Relaxed structures from a DFT study of interstitial C at the metastable form of the coincidence interface of C54 TiSi2(001) with N-terminated TiN(111)

They can include metastable forms and reference structures, such as a clean host or a free molecule. Learned potentials proposed many of the starting structures, and made any amorphous part.

A slab (N76Si80Ti97, net moment 1 μB), relaxed in r2SCAN with the first 59 atoms held:
253
Lattice="11.873 4.1324 0 2.3153 12.3972 0 0 0 33.23" pbc="T T F"
Ti 6.681 12.847 12.448
Ti 1.513 0.639 12.522
Ti 5.979 2.877 12.541
Ti 7.616 5.262 12.514
Ti 4.733 5.464 12.549
Ti 12.098 7.407 12.549
Ti 9.21 7.651 12.517
Ti 6.356 7.856 12.505
Ti 3.435 8.077 12.505
Ti 7.928 10.238 12.548
Ti 5.11 10.427 12.481
Ti 3.102 3.053 12.57
Ti 10.534 5.026 12.566
Ti 1.791 5.681 12.616
Ti 10.799 10.035 12.579
Ti 2.23 10.663 12.608
Ti 12.423 12.433 12.615
Ti 9.538 12.677 12.582
Ti 11.206 15.053 12.567
N 4.486 2.087 13.59
N 1.609 2.26 13.645
N 10.602 6.675 13.614
N 7.726 6.929 13.596
N 1.984 7.333 13.628
N 6.113 4.529 13.705
N 6.452 9.472 13.668
N 5.291 12.108 13.702
N 9.004 4.4 13.827
N 9.258 9.31 13.815
N 3.703 9.65 13.781
N 10.833 11.763 13.75
N 7.948 11.984 13.769
N 2.391 12.278 13.806
N 9.711 14.342 13.759
N 12.093 9.033 13.856
N 12.606 14.183 13.867
N 3.217 4.712 14.22
N 4.814 7.095 14.188
Si 4.128 8.533 15.147
Ti 4.155 11.219 15.131
Si 6.618 12.36 15.052
Ti 9.077 11.016 15.167
Si 8.97 5.514 15.3
Ti 6.744 7.011 15.324
Ti 11.276 15.274 15.314
Si 1.839 1.852 15.378
Ti 4.311 2.91 15.352
Si 6.627 4.293 15.409
Si 4.253 5.746 15.351
Ti 11.431 7.12 15.373
Si 9.136 8.355 15.383
Si 6.536 9.832 15.397
Si 11.361 12.067 15.446
Si 13.204 13.62 15.448
Si 9.004 14.188 15.393
Si 11.645 4.557 15.455
Ti 1.834 7.019 15.526
Si 11.561 9.672 15.485
Si 1.997 4.238 15.583
N 4.492 2.131 6.512
N 1.606 2.35 6.52
N 8.991 4.295 6.523
N 6.107 4.516 6.523
N 3.222 4.738 6.53
N 10.604 6.695 6.522
N 7.722 6.906 6.512
N 4.834 7.121 6.518
N 1.954 7.342 6.543
N 12.217 9.093 6.538
N 9.342 9.304 6.518
N 6.456 9.517 6.503
N 3.566 9.732 6.517
N 10.96 11.694 6.539
N 8.079 11.915 6.509
N 5.188 12.133 6.5
N 2.306 12.348 6.519
N 12.568 14.083 6.536
N 9.697 14.304 6.526
Ti 2.987 1.401 7.331
Ti 11.981 5.747 7.349
Ti 9.1 5.964 7.343
Ti 6.218 6.186 7.342
Ti 7.836 8.576 7.332
Ti 4.951 8.792 7.333
Ti 9.45 10.969 7.347
Ti 6.569 11.188 7.318
Ti 3.688 11.401 7.332
Ti 8.185 13.583 7.337
Ti 7.484 3.575 7.351
Ti 4.6 3.794 7.351
Ti 1.721 4.011 7.361
Ti 3.334 6.402 7.363
Ti 10.717 8.356 7.354
Ti 2.071 9.008 7.37
Ti 12.329 10.752 7.383
Ti 11.067 13.358 7.368
Ti 12.682 15.75 7.355
N 1.493 0.676 8.874
N 5.998 2.849 8.876
N 3.106 3.077 8.881
N 10.494 5.024 8.886
N 7.62 5.236 8.879
N 4.72 5.457 8.894
N 1.838 5.677 8.906
N 12.101 7.426 8.886
N 9.222 7.636 8.881
N 6.335 7.842 8.867
N 3.453 8.063 8.886
N 10.834 10.031 8.91
N 7.962 10.245 8.867
N 5.07 10.464 8.858
N 2.19 10.673 8.89
N 12.447 12.419 8.912
N 9.579 12.639 8.891
N 6.693 12.862 8.865
N 11.199 15.027 8.9
Ti 4.495 2.157 10.019
Ti 1.605 2.348 10.043
Ti 9 4.295 10.035
Ti 10.61 6.686 10.037
Ti 7.711 6.892 10.023
Ti 4.83 7.116 10.023
Ti 9.339 9.3 10.03
Ti 6.45 9.513 10.017
Ti 3.571 9.724 10.036
Ti 8.079 11.912 10.008
Ti 5.183 12.124 9.986
Ti 9.697 14.315 10.037
Ti 6.108 4.52 10.07
Ti 3.227 4.74 10.069
Ti 1.955 7.326 10.096
Ti 12.222 9.088 10.064
Ti 10.96 11.697 10.091
Ti 2.311 12.333 10.059
Ti 12.584 14.076 10.069
N 6.578 11.177 11.229
N 2.993 1.411 11.26
N 7.504 3.576 11.299
N 4.599 3.806 11.309
N 1.727 4.014 11.32
N 12.001 5.738 11.29
N 9.12 5.966 11.294
N 6.206 6.178 11.291
N 3.331 6.391 11.327
N 10.719 8.375 11.299
N 7.827 8.576 11.267
N 4.96 8.772 11.256
N 2.068 9.005 11.328
N 9.433 10.984 11.323
N 3.706 11.385 11.295
N 11.064 13.375 11.332
N 8.192 13.595 11.264
N 12.706 15.745 11.328
N 12.322 10.753 11.353
Ti 3.026 9.067 17.384
Ti 7.818 9.076 17.431
Si 7.787 11.811 17.412
Ti 10.168 13.202 17.441
Ti 5.476 13.251 17.372
Ti 5.462 4.989 17.483
Ti 10.215 4.952 17.466
Si 5.432 7.715 17.49
Si 10.207 10.434 17.531
Si 5.448 10.577 17.47
Si 3.002 11.787 17.47
Si 12.572 14.672 17.532
Si 5.502 2.244 17.575
Si 0.784 2.271 17.614
Si 7.788 3.541 17.551
Si 3.121 3.59 17.593
Si 3.151 6.334 17.556
Si 7.911 6.372 17.551
Si 10.185 7.659 17.578
Ti 12.632 9.09 17.645
Si 12.514 11.765 17.703
Ti 0.721 0.798 19.65
Si 3.115 2.187 19.633
Si 5.518 6.374 19.633
Si 3.047 7.729 19.62
Si 7.817 7.707 19.627
Ti 5.446 9.116 19.593
Si 3.104 10.479 19.596
Si 7.853 10.496 19.583
Si 10.162 11.813 19.642
Si 5.386 11.855 19.584
Ti 7.806 13.203 19.631
Si 0.698 3.547 19.73
Si 5.459 3.566 19.661
Si 10.163 3.585 19.662
Ti 3.106 4.976 19.69
Ti 7.849 4.95 19.68
Si 10.255 6.33 19.655
Ti 10.225 9.084 19.681
Ti 12.556 13.249 19.698
Si 10.221 14.597 19.665
Si 12.633 10.475 19.764
Ti 4.277 7.031 21.738
Si 6.686 8.422 21.743
Si 4.22 9.787 21.726
Ti 6.607 11.158 21.73
Si 4.258 1.512 21.756
Ti 1.934 2.894 21.819
Ti 6.679 2.888 21.813
Si 9.061 4.245 21.821
Si 4.343 4.262 21.775
Si 6.614 5.615 21.821
Si 11.392 5.632 21.811
Ti 9.034 7.033 21.761
Si 1.942 8.406 21.818
Si 8.959 9.793 21.752
Ti 11.367 11.14 21.827
Si 4.276 12.537 21.764
Si 9.044 12.551 21.79
Ti 13.743 15.278 21.752
Si 1.905 5.62 21.857
Si 11.406 8.438 21.854
Si 11.331 13.858 21.891
Si 4.232 5.613 23.833
Si 4.531 8.476 23.818
Si 8.784 8.479 23.827
Si 1.89 1.47 23.898
Ti 4.318 2.885 23.947
Si 11.479 4.263 23.872
Si 8.996 5.619 23.896
Si 6.636 9.732 23.91
Ti 4.337 11.105 23.933
Si 6.654 12.604 23.914
Si 8.791 13.827 23.927
Si 13.635 13.935 23.87
Si 1.92 4.263 24.046
Si 6.739 4.38 24.047
Ti 6.631 7.014 23.976
Ti 2.039 7.053 24.014
Ti 11.274 7.069 23.976
Si 11.675 9.714 24.002
Ti 8.952 11.118 23.958
Si 11.555 12.334 23.998
Ti 11.43 15.288 24.074
Si 3.191 9.215 25.69
Si 10.055 9.242 25.652
Si 9.964 12.783 25.684
Si 4.432 7.152 25.8
Si 6.849 11.199 25.798
Si 8.958 7.13 25.859
Si 0.87 2.186 25.965
Ti 5.096 4.76 26.034
Ti 10.466 5.073 25.97
Ti 5.195 13.067 26.028
Ti 7.178 2.887 26.069
Ti 12.464 13.437 26.073
Si 2.886 3.442 26.212
Si 4.842 2.114 26.47
Si 11.749 15.526 27.04

A slab (CN76Si80Ti97, net moment 1.5 μB), relaxed in r2SCAN with the first 59 atoms held:
254
Lattice="11.873 4.1324 0 2.3153 12.3972 0 0 0 33.23" pbc="T T F"
Ti 6.681 12.847 12.448
Ti 1.513 0.639 12.522
Ti 5.979 2.877 12.541
Ti 7.616 5.262 12.514
Ti 4.733 5.464 12.549
Ti 12.098 7.407 12.549
Ti 9.21 7.651 12.517
Ti 6.356 7.856 12.505
Ti 3.435 8.077 12.505
Ti 7.928 10.238 12.548
Ti 5.11 10.427 12.481
Ti 3.102 3.053 12.57
Ti 10.534 5.026 12.566
Ti 1.791 5.681 12.616
Ti 10.799 10.035 12.579
Ti 2.23 10.663 12.608
Ti 12.423 12.433 12.615
Ti 9.538 12.677 12.582
Ti 11.206 15.053 12.567
N 4.486 2.087 13.59
N 1.609 2.26 13.645
N 10.602 6.675 13.614
N 7.726 6.929 13.596
N 1.984 7.333 13.628
N 6.113 4.529 13.705
N 6.452 9.472 13.668
N 5.291 12.108 13.702
N 9.004 4.4 13.827
N 9.258 9.31 13.815
N 3.703 9.65 13.781
N 10.833 11.763 13.75
N 7.948 11.984 13.769
N 2.391 12.278 13.806
N 9.711 14.342 13.759
N 12.093 9.033 13.856
N 12.606 14.183 13.867
N 3.217 4.712 14.22
N 4.814 7.095 14.188
Si 4.128 8.533 15.147
Ti 4.155 11.219 15.131
Si 6.618 12.36 15.052
Ti 9.077 11.016 15.167
Si 8.97 5.514 15.3
Ti 6.744 7.011 15.324
Ti 11.276 15.274 15.314
Si 1.839 1.852 15.378
Ti 4.311 2.91 15.352
Si 6.627 4.293 15.409
Si 4.253 5.746 15.351
Ti 11.431 7.12 15.373
Si 9.136 8.355 15.383
Si 6.536 9.832 15.397
Si 11.361 12.067 15.446
Si 13.204 13.62 15.448
Si 9.004 14.188 15.393
Si 11.645 4.557 15.455
Ti 1.834 7.019 15.526
Si 11.561 9.672 15.485
Si 1.997 4.238 15.583
N 4.492 2.131 6.512
N 1.606 2.35 6.52
N 8.991 4.295 6.523
N 6.107 4.515 6.523
N 3.222 4.738 6.53
N 10.604 6.694 6.522
N 7.722 6.906 6.512
N 4.834 7.121 6.518
N 1.954 7.342 6.543
N 12.217 9.093 6.538
N 9.342 9.304 6.518
N 6.456 9.517 6.503
N 3.566 9.732 6.517
N 10.96 11.694 6.539
N 8.079 11.915 6.509
N 5.188 12.133 6.5
N 2.306 12.348 6.519
N 12.568 14.083 6.536
N 9.697 14.304 6.526
Ti 2.987 1.401 7.331
Ti 11.981 5.747 7.349
Ti 9.1 5.964 7.343
Ti 6.218 6.186 7.342
Ti 7.836 8.576 7.332
Ti 4.951 8.792 7.333
Ti 9.45 10.969 7.347
Ti 6.569 11.188 7.317
Ti 3.688 11.401 7.332
Ti 8.185 13.583 7.337
Ti 7.484 3.575 7.351
Ti 4.6 3.794 7.351
Ti 1.721 4.011 7.361
Ti 3.334 6.402 7.363
Ti 10.717 8.356 7.354
Ti 2.071 9.008 7.37
Ti 12.329 10.751 7.383
Ti 11.067 13.358 7.368
Ti 12.682 15.75 7.356
N 1.493 0.676 8.874
N 5.998 2.849 8.876
N 3.106 3.077 8.881
N 10.494 5.024 8.887
N 7.62 5.236 8.879
N 4.721 5.457 8.894
N 1.838 5.677 8.906
N 12.101 7.426 8.886
N 9.222 7.636 8.881
N 6.335 7.842 8.867
N 3.453 8.062 8.886
N 10.834 10.031 8.911
N 7.962 10.245 8.867
N 5.07 10.464 8.858
N 2.19 10.673 8.89
N 12.447 12.419 8.912
N 9.579 12.639 8.892
N 6.693 12.862 8.865
N 11.199 15.027 8.9
Ti 4.495 2.157 10.019
Ti 1.605 2.348 10.043
Ti 9 4.295 10.035
Ti 10.61 6.686 10.038
Ti 7.712 6.892 10.023
Ti 4.83 7.115 10.023
Ti 9.339 9.3 10.03
Ti 6.451 9.512 10.016
Ti 3.571 9.724 10.036
Ti 8.079 11.912 10.008
Ti 5.182 12.124 9.986
Ti 9.697 14.315 10.037
Ti 6.108 4.52 10.07
Ti 3.227 4.74 10.069
Ti 1.956 7.326 10.096
Ti 12.222 9.088 10.064
Ti 10.96 11.697 10.091
Ti 2.312 12.333 10.059
Ti 12.584 14.076 10.069
N 6.578 11.176 11.228
N 2.993 1.411 11.26
N 7.504 3.575 11.299
N 4.599 3.806 11.309
N 1.727 4.014 11.32
N 12.001 5.738 11.29
N 9.12 5.966 11.294
N 6.207 6.178 11.291
N 3.331 6.391 11.327
N 10.719 8.375 11.299
N 7.827 8.576 11.267
N 4.96 8.772 11.256
N 2.069 9.005 11.328
N 9.433 10.984 11.322
N 3.706 11.385 11.295
N 11.064 13.375 11.332
N 8.193 13.594 11.264
N 12.706 15.745 11.328
N 12.322 10.753 11.353
Ti 3.022 9.058 17.384
Ti 7.813 9.069 17.429
Si 7.788 11.813 17.405
Ti 10.166 13.202 17.437
Ti 5.477 13.253 17.364
Ti 5.463 4.989 17.497
Ti 10.213 4.957 17.461
Si 5.423 7.709 17.496
Si 10.204 10.431 17.529
Si 5.446 10.572 17.461
Si 3 11.777 17.455
Si 12.566 14.671 17.524
Si 0.788 2.277 17.61
Si 5.507 2.254 17.583
Si 7.786 3.543 17.555
Si 3.12 3.597 17.595
Si 3.149 6.329 17.572
Si 7.912 6.369 17.556
Si 10.183 7.664 17.576
Ti 12.629 9.089 17.646
Si 12.511 11.763 17.695
Ti 0.715 0.791 19.623
Si 3.121 2.193 19.631
Si 10.147 3.593 19.635
Si 3.048 7.724 19.638
Si 7.812 7.7 19.637
Ti 5.454 9.117 19.59
Si 3.12 10.463 19.581
Si 7.861 10.487 19.561
Si 10.163 11.814 19.626
Si 5.382 11.86 19.559
Ti 7.797 13.201 19.633
Si 0.696 3.543 19.732
Si 5.437 3.558 19.696
Ti 3.112 4.965 19.719
Ti 7.825 4.955 19.69
Si 10.232 6.337 19.652
Si 5.512 6.381 19.672
Ti 10.217 9.081 19.69
Ti 12.558 13.245 19.685
Si 10.199 14.598 19.665
Si 12.619 10.477 19.755
Si 6.665 8.412 21.74
Si 4.219 9.772 21.726
Ti 6.611 11.154 21.672
Si 4.284 12.528 21.743
Ti 13.744 15.274 21.68
Si 4.236 1.526 21.762
Ti 1.919 2.854 21.821
Ti 6.684 2.903 21.849
Si 9.08 4.28 21.792
Si 1.88 5.638 21.839
Si 11.392 5.665 21.754
Ti 4.242 7.015 21.804
Ti 9.031 7.043 21.792
Si 1.916 8.399 21.827
Si 8.956 9.785 21.771
Ti 11.358 11.154 21.824
Si 9.046 12.546 21.769
Si 11.322 13.854 21.84
Si 4.319 4.24 21.89
Si 6.588 5.617 21.866
Si 11.397 8.446 21.862
Si 11.431 4.227 23.729
Si 6.609 12.477 23.805
Si 13.642 14.011 23.83
Si 1.742 4.291 23.893
Si 4.373 5.643 23.926
Si 4.451 8.437 23.854
Si 8.829 8.514 23.895
Si 6.616 9.804 23.892
Ti 4.254 11.132 23.939
Ti 8.981 11.141 23.949
Si 8.727 13.774 23.902
Ti 11.364 15.277 23.948
Si 1.764 1.338 23.976
Si 9.081 5.599 23.956
Ti 1.983 7.03 24.02
Ti 6.688 7.074 24.009
Ti 11.334 7.078 23.982
Si 11.583 9.779 23.997
Si 11.594 12.431 24.005
Ti 4.147 2.826 24.099
Si 6.875 4.467 24.159
C 6.212 11.138 25.203
Si 3.132 9.223 25.701
Si 10.085 9.308 25.727
Si 10.042 12.861 25.671
Si 2.888 4.992 25.836
Ti 10.968 5.156 25.895
Si 9.216 7.049 25.92
Si 1.551 2.714 25.964
Ti 6.615 2.747 26.028
Ti 5.526 13.04 25.984
Ti 12.387 13.915 26.011
Ti 5.443 5.168 26.134
Si 5.25 7.896 26.153
Si 8.799 3.921 26.388
Si 5.168 10.46 26.615
Si 4.131 3.009 26.732

A slab (CN76Si80Ti97, net moment 1.5 μB), relaxed in r2SCAN with the first 59 atoms held:
254
Lattice="11.873 4.1324 0 2.3153 12.3972 0 0 0 33.23" pbc="T T F"
Ti 6.681 12.847 12.448
Ti 1.513 0.639 12.522
Ti 5.979 2.877 12.541
Ti 7.616 5.262 12.514
Ti 4.733 5.464 12.549
Ti 12.098 7.407 12.549
Ti 9.21 7.651 12.517
Ti 6.356 7.856 12.505
Ti 3.435 8.077 12.505
Ti 7.928 10.238 12.548
Ti 5.11 10.427 12.481
Ti 3.102 3.053 12.57
Ti 10.534 5.026 12.566
Ti 1.791 5.681 12.616
Ti 10.799 10.035 12.579
Ti 2.23 10.663 12.608
Ti 12.423 12.433 12.615
Ti 9.538 12.677 12.582
Ti 11.206 15.053 12.567
N 4.486 2.087 13.59
N 1.609 2.26 13.645
N 10.602 6.675 13.614
N 7.726 6.929 13.596
N 1.984 7.333 13.628
N 6.113 4.529 13.705
N 6.452 9.472 13.668
N 5.291 12.108 13.702
N 9.004 4.4 13.827
N 9.258 9.31 13.815
N 3.703 9.65 13.781
N 10.833 11.763 13.75
N 7.948 11.984 13.769
N 2.391 12.278 13.806
N 9.711 14.342 13.759
N 12.093 9.033 13.856
N 12.606 14.183 13.867
N 3.217 4.712 14.22
N 4.814 7.095 14.188
Si 4.128 8.533 15.147
Ti 4.155 11.219 15.131
Si 6.618 12.36 15.052
Ti 9.077 11.016 15.167
Si 8.97 5.514 15.3
Ti 6.744 7.011 15.324
Ti 11.276 15.274 15.314
Si 1.839 1.852 15.378
Ti 4.311 2.91 15.352
Si 6.627 4.293 15.409
Si 4.253 5.746 15.351
Ti 11.431 7.12 15.373
Si 9.136 8.355 15.383
Si 6.536 9.832 15.397
Si 11.361 12.067 15.446
Si 13.204 13.62 15.448
Si 9.004 14.188 15.393
Si 11.645 4.557 15.455
Ti 1.834 7.019 15.526
Si 11.561 9.672 15.485
Si 1.997 4.238 15.583
C 10.483 5.02 6.213
N 11.614 4.256 6.414
N 9.256 4.426 6.424
N 10.582 6.385 6.415
N 4.506 2.132 6.5
N 6.157 4.519 6.503
N 3.237 4.732 6.526
N 4.833 7.139 6.514
N 1.94 7.334 6.538
N 12.195 9.05 6.513
N 9.356 9.261 6.496
N 6.448 9.527 6.494
N 3.54 9.774 6.497
N 10.956 11.682 6.527
N 8.079 11.913 6.514
N 5.144 12.143 6.478
N 9.726 14.338 6.505
N 1.583 2.336 6.597
N 7.747 6.894 6.59
N 12.569 14.112 6.609
Ti 7.532 3.594 7.289
Ti 4.632 3.794 7.35
Ti 10.714 8.292 7.262
Ti 4.935 8.82 7.335
Ti 9.448 10.948 7.348
Ti 6.552 11.201 7.319
Ti 3.638 11.438 7.254
Ti 8.205 13.59 7.337
Ti 3.025 1.407 7.357
Ti 1.752 4.033 7.389
Ti 6.182 6.2 7.369
Ti 3.333 6.404 7.365
Ti 7.813 8.606 7.36
Ti 2.075 8.973 7.398
Ti 12.314 10.726 7.384
Ti 11.053 13.323 7.392
Ti 8.979 6.048 7.637
Ti 12.111 5.812 7.652
Ti 12.674 15.607 7.652
N 1.488 0.662 8.848
N 6.021 2.864 8.819
N 7.956 10.239 8.835
N 5.048 10.482 8.806
N 6.691 12.871 8.834
N 3.122 3.082 8.867
N 7.622 5.224 8.861
N 4.733 5.464 8.865
N 1.838 5.665 8.876
N 12.085 7.427 8.857
N 9.232 7.634 8.858
N 6.322 7.854 8.854
N 3.442 8.069 8.858
N 10.829 10.006 8.859
N 2.201 10.686 8.863
N 12.443 12.404 8.896
N 9.585 12.634 8.86
N 11.188 15.036 8.874
N 10.495 5.022 8.96
Ti 4.523 2.166 10.008
Ti 4.823 7.128 10.032
Ti 9.334 9.29 10.029
Ti 6.428 9.528 10.005
Ti 3.55 9.739 10.035
Ti 8.081 11.912 10.019
Ti 5.173 12.139 9.99
Ti 9.719 14.315 10.043
Ti 1.634 2.366 10.092
Ti 9.012 4.298 10.119
Ti 6.127 4.528 10.061
Ti 3.239 4.743 10.074
Ti 10.608 6.683 10.113
Ti 7.687 6.909 10.077
Ti 1.953 7.317 10.099
Ti 12.223 9.062 10.058
Ti 10.956 11.674 10.078
Ti 2.31 12.335 10.131
Ti 12.574 14.051 10.115
N 6.577 11.178 11.221
N 3.008 1.416 11.263
N 7.498 3.569 11.307
N 4.606 3.811 11.305
N 1.735 4.026 11.33
N 12.011 5.744 11.311
N 9.114 5.973 11.317
N 6.194 6.179 11.302
N 3.33 6.391 11.323
N 10.719 8.385 11.305
N 7.815 8.59 11.27
N 4.957 8.775 11.252
N 2.073 8.995 11.336
N 12.324 10.748 11.348
N 9.431 10.98 11.313
N 3.713 11.381 11.302
N 11.057 13.358 11.337
N 8.192 13.593 11.256
N 12.707 15.735 11.349
Ti 3.023 9.06 17.381
Ti 7.815 9.076 17.433
Si 7.787 11.818 17.413
Ti 10.167 13.203 17.437
Ti 5.474 13.253 17.372
Si 7.787 3.541 17.55
Ti 5.463 4.987 17.496
Ti 10.213 4.958 17.458
Si 5.425 7.712 17.492
Si 10.204 10.435 17.531
Si 5.448 10.574 17.467
Si 3.003 11.78 17.457
Si 12.568 14.672 17.521
Si 5.505 2.248 17.585
Si 0.789 2.279 17.61
Si 3.118 3.59 17.601
Si 3.147 6.327 17.568
Si 7.91 6.379 17.554
Si 10.186 7.67 17.575
Ti 12.629 9.091 17.647
Si 12.51 11.764 17.692
Ti 0.722 0.796 19.624
Si 3.135 2.185 19.648
Si 10.154 3.593 19.63
Si 10.238 6.338 19.646
Si 3.043 7.727 19.627
Si 7.808 7.709 19.637
Ti 5.451 9.113 19.598
Si 3.116 10.462 19.577
Si 7.848 10.497 19.578
Si 10.154 11.82 19.626
Si 5.391 11.856 19.575
Ti 7.794 13.206 19.649
Si 0.7 3.548 19.732
Si 5.447 3.556 19.692
Ti 3.11 4.966 19.718
Ti 7.833 4.955 19.676
Si 5.513 6.379 19.651
Ti 10.211 9.085 19.69
Ti 12.555 13.247 19.681
Si 10.201 14.598 19.662
Si 12.611 10.481 19.754
Si 4.218 9.767 21.722
Ti 6.601 11.153 21.716
Si 4.273 12.544 21.738
Ti 13.749 15.284 21.677
Si 4.263 1.498 21.83
Ti 1.926 2.879 21.82
Ti 6.695 2.91 21.844
Si 9.089 4.287 21.778
Si 6.59 5.611 21.831
Si 1.875 5.651 21.838
Si 11.399 5.68 21.752
Ti 4.242 7.008 21.767
Ti 9.036 7.046 21.773
Si 1.907 8.397 21.82
Si 6.665 8.431 21.764
Si 8.955 9.793 21.771
Ti 11.354 11.164 21.826
Si 9.035 12.545 21.78
Si 11.328 13.863 21.836
Si 4.321 4.249 21.877
Si 11.398 8.455 21.86
Si 11.437 4.246 23.729
Si 4.411 8.395 23.821
Si 13.658 14.011 23.819
Si 1.739 4.318 23.898
Si 9.092 5.605 23.933
Si 4.371 5.665 23.899
Ti 6.691 7.037 23.94
Si 8.814 8.511 23.879
Si 6.626 9.781 23.949
Ti 4.226 11.156 23.889
Si 6.592 12.442 23.889
Si 8.697 13.77 23.892
Ti 11.378 15.288 23.937
Si 1.788 1.366 23.979
Ti 1.977 7.039 24.025
Ti 11.332 7.09 23.977
Si 11.571 9.79 23.994
Ti 8.997 11.136 23.952
Si 11.597 12.452 24.012
Ti 4.139 2.896 24.096
Si 6.883 4.474 24.112
Si 3.224 9.296 25.689
Si 10.062 9.31 25.716
Si 10.033 12.884 25.668
Si 2.909 5.069 25.823
Si 1.558 2.771 25.945
Ti 10.935 5.189 25.885
Si 9.176 7.06 25.894
Ti 6.611 2.775 25.973
Si 5.598 10.527 26.014
Ti 5.576 13.203 25.998
Ti 12.411 13.95 25.998
Ti 5.499 5.234 26.092
Si 5.388 7.976 26.054
Si 8.779 3.96 26.36
Si 4.176 3.119 26.733
